Relaxed structures from a DFT study of NH3 adsorbed on Rh(111) precovered with 6.0 NH per nm²

They can include metastable forms and reference structures, such as a clean host or a free molecule. Learned potentials proposed many of the starting structures, and made any amorphous part.

A slab (H9N7Rh64), relaxed in rev-vdW-DF2 with the first 32 atoms held:
80
Lattice="10.7803 0 0 -5.3901 9.336 0 0 0 22.5" pbc="T T F"
Rh 0 1.556 6
Rh 2.695 1.556 6
Rh 5.39 1.556 6
Rh 8.085 1.556 6
Rh -1.347 3.89 6
Rh 1.347 3.89 6
Rh 4.043 3.89 6
Rh 6.738 3.89 6
Rh -2.695 6.224 6
Rh 0 6.224 6
Rh 2.695 6.224 6
Rh 5.39 6.224 6
Rh -4.043 8.558 6
Rh -1.348 8.558 6
Rh 1.348 8.558 6
Rh 4.043 8.558 6
Rh 1.347 0.778 8.2
Rh 4.043 0.778 8.2
Rh 6.738 0.778 8.2
Rh 9.433 0.778 8.2
Rh 0 3.112 8.2
Rh 2.695 3.112 8.2
Rh 5.39 3.112 8.2
Rh 8.085 3.112 8.2
Rh -1.347 5.446 8.2
Rh 1.347 5.446 8.2
Rh 4.043 5.446 8.2
Rh 6.738 5.446 8.2
Rh -2.695 7.78 8.2
Rh 0 7.78 8.2
Rh 2.695 7.78 8.2
Rh 5.39 7.78 8.2
Rh -0.006 4.672 10.338
Rh -5.385 9.332 10.349
Rh 8.084 0.006 10.39
Rh -1.344 2.337 10.38
Rh 1.348 2.334 10.382
Rh 4.037 2.329 10.392
Rh 6.734 2.329 10.354
Rh -2.694 4.676 10.39
Rh 2.69 4.666 10.369
Rh 5.393 4.664 10.364
Rh -4.045 7.005 10.368
Rh -1.334 6.999 10.376
Rh 1.353 7.006 10.389
Rh 4.04 7.012 10.363
Rh -2.692 9.334 10.404
Rh -0.008 9.331 10.361
Rh 0.03 1.528 12.572
Rh 5.373 1.576 12.59
Rh 8.075 1.583 12.591
Rh 2.7 1.657 12.585
Rh 1.316 3.88 12.591
Rh 4.053 3.893 12.614
Rh 6.759 3.892 12.611
Rh 0.044 6.201 12.568
Rh 5.378 6.169 12.593
Rh -2.741 6.265 12.57
Rh 2.719 6.27 12.624
Rh 1.374 8.555 12.604
Rh 4.01 8.588 12.612
Rh -4.067 8.547 12.734
Rh -1.33 8.546 12.735
Rh -1.354 3.908 12.754
N 5.483 0.064 13.859
N 10.684 0.05 13.874
N 8.022 3.076 13.886
N 0.078 4.73 13.877
N 4.034 5.444 13.858
N -2.7 7.708 13.916
N 2.697 1.676 14.745
H 5.57 0.066 14.883
H 10.589 0.06 14.898
H 7.958 3.052 14.91
H 0.13 4.804 14.9
H 4.075 5.493 14.881
H -2.72 7.575 14.935
H 2.737 0.715 15.095
H 1.842 2.139 15.066
H 3.52 2.204 15.051

A slab (H9N7Rh64), relaxed in rev-vdW-DF2 with the first 32 atoms held:
80
Lattice="10.7803 0 0 -5.3901 9.336 0 0 0 22.5" pbc="T T F"
Rh 0 1.556 6
Rh 2.695 1.556 6
Rh 5.39 1.556 6
Rh 8.085 1.556 6
Rh -1.347 3.89 6
Rh 1.347 3.89 6
Rh 4.043 3.89 6
Rh 6.738 3.89 6
Rh -2.695 6.224 6
Rh 0 6.224 6
Rh 2.695 6.224 6
Rh 5.39 6.224 6
Rh -4.043 8.558 6
Rh -1.348 8.558 6
Rh 1.348 8.558 6
Rh 4.043 8.558 6
Rh 1.347 0.778 8.2
Rh 4.043 0.778 8.2
Rh 6.738 0.778 8.2
Rh 9.433 0.778 8.2
Rh 0 3.112 8.2
Rh 2.695 3.112 8.2
Rh 5.39 3.112 8.2
Rh 8.085 3.112 8.2
Rh -1.347 5.446 8.2
Rh 1.347 5.446 8.2
Rh 4.043 5.446 8.2
Rh 6.738 5.446 8.2
Rh -2.695 7.78 8.2
Rh 0 7.78 8.2
Rh 2.695 7.78 8.2
Rh 5.39 7.78 8.2
Rh 6.743 2.332 10.344
Rh -4.042 7.005 10.334
Rh 1.345 7 10.324
Rh 0.004 0.001 10.384
Rh 5.387 0.003 10.388
Rh 1.34 2.326 10.378
Rh 4.046 2.333 10.362
Rh 9.425 2.338 10.371
Rh 0.004 4.674 10.375
Rh 2.698 4.669 10.373
Rh 5.403 4.665 10.393
Rh 8.076 4.662 10.392
Rh -1.349 7.005 10.4
Rh 4.05 7.002 10.393
Rh -2.69 9.334 10.396
Rh 2.696 9.33 10.372
Rh 2.708 1.54 12.626
Rh 5.402 1.545 12.595
Rh 4.036 3.933 12.583
Rh 6.738 3.875 12.582
Rh -1.346 3.96 12.595
Rh -2.687 6.195 12.607
Rh -0.009 6.238 12.621
Rh 2.708 6.248 12.62
Rh 5.358 6.202 12.612
Rh 1.323 8.528 12.566
Rh -4.02 8.568 12.595
Rh -1.359 8.619 12.594
Rh 4.042 8.551 12.563
Rh 8.044 1.536 12.744
Rh 1.37 3.892 12.711
Rh -0.029 1.542 12.775
N 1.348 7.018 13.841
N 6.727 7.003 13.811
N 9.385 0.638 13.902
N 6.642 2.391 13.88
N 2.807 3.086 13.86
N -0.076 3.209 13.877
N -1.357 8.586 14.747
H 6.667 6.969 14.836
H 9.386 0.602 14.928
H 6.603 2.448 14.905
H 2.791 3.113 14.886
H -0.095 3.227 14.904
H 1.412 7.009 14.867
H -1.387 7.606 15.047
H -0.505 9.041 15.084
H -2.185 9.092 15.074

A slab (H9N7Rh64), relaxed in rev-vdW-DF2 with the first 32 atoms held:
80
Lattice="10.7803 0 0 -5.3901 9.336 0 0 0 22.5" pbc="T T F"
Rh 0 1.556 6
Rh 2.695 1.556 6
Rh 5.39 1.556 6
Rh 8.085 1.556 6
Rh -1.347 3.89 6
Rh 1.347 3.89 6
Rh 4.043 3.89 6
Rh 6.738 3.89 6
Rh -2.695 6.224 6
Rh 0 6.224 6
Rh 2.695 6.224 6
Rh 5.39 6.224 6
Rh -4.043 8.558 6
Rh -1.348 8.558 6
Rh 1.348 8.558 6
Rh 4.043 8.558 6
Rh 1.347 0.778 8.2
Rh 4.043 0.778 8.2
Rh 6.738 0.778 8.2
Rh 9.433 0.778 8.2
Rh 0 3.112 8.2
Rh 2.695 3.112 8.2
Rh 5.39 3.112 8.2
Rh 8.085 3.112 8.2
Rh -1.347 5.446 8.2
Rh 1.347 5.446 8.2
Rh 4.043 5.446 8.2
Rh 6.738 5.446 8.2
Rh -2.695 7.78 8.2
Rh 0 7.78 8.2
Rh 2.695 7.78 8.2
Rh 5.39 7.78 8.2
Rh 2.701 -0.001 10.348
Rh 6.738 2.325 10.349
Rh 0.002 0.003 10.394
Rh 5.391 0 10.414
Rh 8.079 0 10.354
Rh 1.347 2.341 10.379
Rh 4.034 2.337 10.376
Rh 9.432 2.33 10.352
Rh -0.002 4.681 10.397
Rh 2.695 4.666 10.366
Rh 5.391 4.672 10.374
Rh 8.084 4.665 10.397
Rh -4.037 7.007 10.373
Rh -1.347 7.003 10.366
Rh 1.356 7.001 10.374
Rh 4.037 7.008 10.366
Rh 5.397 6.305 12.522
Rh 2.688 1.511 12.567
Rh 8.084 1.544 12.597
Rh -0.015 1.59 12.579
Rh 5.391 1.624 12.565
Rh -1.372 3.897 12.61
Rh 6.75 3.886 12.61
Rh -2.75 6.157 12.592
Rh 2.735 6.198 12.56
Rh -0.043 6.269 12.581
Rh 4.064 8.546 12.617
Rh -4.076 8.552 12.616
Rh 1.332 3.905 12.734
Rh 4.038 3.899 12.746
Rh -1.361 8.575 12.741
Rh 1.356 8.555 12.714
N 2.592 0.044 13.878
N 8.167 0.04 13.857
N -0.083 3.084 13.879
N 5.457 3.097 13.891
N 2.683 4.776 13.909
N 0.004 7.726 13.915
N -2.803 6.135 14.749
H 8.218 0.082 14.882
H 2.554 0.153 14.899
H -0.107 3.021 14.903
H 5.467 3.019 14.914
H 2.686 4.845 14.934
H 0.065 7.74 14.942
H 7.666 5.202 15.038
H -1.866 6.319 15.117
H -3.469 6.845 15.068

A slab (H9N7Rh64), relaxed in rev-vdW-DF2 with the first 32 atoms held:
80
Lattice="10.7803 0 0 -5.3901 9.336 0 0 0 22.5" pbc="T T F"
Rh 0 1.556 6
Rh 2.695 1.556 6
Rh 5.39 1.556 6
Rh 8.085 1.556 6
Rh -1.347 3.89 6
Rh 1.347 3.89 6
Rh 4.043 3.89 6
Rh 6.738 3.89 6
Rh -2.695 6.224 6
Rh 0 6.224 6
Rh 2.695 6.224 6
Rh 5.39 6.224 6
Rh -4.043 8.558 6
Rh -1.348 8.558 6
Rh 1.348 8.558 6
Rh 4.043 8.558 6
Rh 1.347 0.778 8.2
Rh 4.043 0.778 8.2
Rh 6.738 0.778 8.2
Rh 9.433 0.778 8.2
Rh 0 3.112 8.2
Rh 2.695 3.112 8.2
Rh 5.39 3.112 8.2
Rh 8.085 3.112 8.2
Rh -1.347 5.446 8.2
Rh 1.347 5.446 8.2
Rh 4.043 5.446 8.2
Rh 6.738 5.446 8.2
Rh -2.695 7.78 8.2
Rh 0 7.78 8.2
Rh 2.695 7.78 8.2
Rh 5.39 7.78 8.2
Rh 5.383 -0.001 10.344
Rh 5.378 4.666 10.348
Rh -5.385 9.335 10.346
Rh 8.087 0.001 10.389
Rh -1.347 2.342 10.369
Rh 1.342 2.328 10.368
Rh 4.048 2.33 10.367
Rh 6.74 2.34 10.363
Rh -2.692 4.677 10.395
Rh 0.008 4.666 10.35
Rh 2.694 4.667 10.41
Rh -1.342 7.002 10.374
Rh 1.347 7.005 10.388
Rh 4.043 7.005 10.386
Rh 6.736 7 10.37
Rh -2.696 9.334 10.412
Rh 8.079 1.624 12.522
Rh -0.045 1.523 12.573
Rh 5.431 1.526 12.571
Rh 2.69 1.613 12.554
Rh -1.386 3.876 12.618
Rh 6.762 3.88 12.608
Rh 0.022 6.185 12.571
Rh 5.365 6.188 12.566
Rh -2.704 6.253 12.581
Rh 2.691 6.314 12.598
Rh 1.356 8.558 12.611
Rh 4.023 8.553 12.608
Rh 1.322 3.874 12.743
Rh 4.061 3.874 12.748
Rh -4.056 8.569 12.734
Rh -1.34 8.566 12.738
N 10.681 0.044 13.876
N 5.476 0.053 13.877
N 2.69 3.035 13.921
N -0.109 4.706 13.875
N 5.491 4.71 13.872
N -2.699 7.714 13.906
N 2.693 6.333 14.757
H 5.512 0.144 14.899
H 10.641 0.122 14.899
H 2.686 2.903 14.941
H -0.204 4.719 14.898
H 5.591 4.715 14.895
H -2.705 7.669 14.932
H 2.466 5.399 15.109
H 3.625 6.619 15.072
H 1.996 7.014 15.069

A slab (H9N7Rh64), relaxed in rev-vdW-DF2 with the first 32 atoms held:
80
Lattice="10.7803 0 0 -5.3901 9.336 0 0 0 22.5" pbc="T T F"
Rh 0 1.556 6
Rh 2.695 1.556 6
Rh 5.39 1.556 6
Rh 8.085 1.556 6
Rh -1.347 3.89 6
Rh 1.347 3.89 6
Rh 4.043 3.89 6
Rh 6.738 3.89 6
Rh -2.695 6.224 6
Rh 0 6.224 6
Rh 2.695 6.224 6
Rh 5.39 6.224 6
Rh -4.043 8.558 6
Rh -1.348 8.558 6
Rh 1.348 8.558 6
Rh 4.043 8.558 6
Rh 1.347 0.778 8.2
Rh 4.043 0.778 8.2
Rh 6.738 0.778 8.2
Rh 9.433 0.778 8.2
Rh 0 3.112 8.2
Rh 2.695 3.112 8.2
Rh 5.39 3.112 8.2
Rh 8.085 3.112 8.2
Rh -1.347 5.446 8.2
Rh 1.347 5.446 8.2
Rh 4.043 5.446 8.2
Rh 6.738 5.446 8.2
Rh -2.695 7.78 8.2
Rh 0 7.78 8.2
Rh 2.695 7.78 8.2
Rh 5.39 7.78 8.2
Rh 1.342 2.342 10.34
Rh 5.39 4.674 10.338
Rh 1.35 6.995 10.346
Rh 2.687 0.005 10.356
Rh 10.776 0.002 10.377
Rh -1.348 2.344 10.393
Rh 4.046 2.338 10.398
Rh 6.734 2.33 10.397
Rh 0.006 4.666 10.384
Rh 2.702 4.681 10.385
Rh 8.079 4.67 10.365
Rh -4.039 6.997 10.361
Rh -1.343 6.995 10.387
Rh 4.059 7 10.424
Rh -0.001 9.332 10.365
Rh 2.694 9.335 10.359
Rh -1.359 8.631 12.497
Rh 2.702 1.541 12.605
Rh 5.405 1.514 12.607
Rh 8.078 1.582 12.617
Rh -1.386 3.933 12.589
Rh 1.382 3.859 12.578
Rh 4.031 3.907 12.57
Rh 6.723 3.857 12.598
Rh 2.675 6.246 12.587
Rh -4.008 8.554 12.555
Rh 1.317 8.559 12.594
Rh 4.027 8.6 12.595
Rh -0.005 1.573 12.734
Rh -2.67 6.253 12.747
Rh 0.019 6.222 12.752
Rh 5.37 6.247 12.753
N 9.363 0.766 13.886
N 1.43 2.374 13.872
N 5.361 4.566 13.851
N -1.337 5.374 13.925
N -4.038 7.141 13.894
N 1.431 7.072 13.884
N 5.38 1.49 14.76
H 9.362 0.733 14.912
H 1.456 2.43 14.897
H 5.366 4.575 14.879
H 1.512 7.084 14.907
H -4.037 7.193 14.92
H -1.342 5.324 14.951
H 5.382 0.519 15.083
H 4.53 1.965 15.079
H 6.219 1.976 15.091
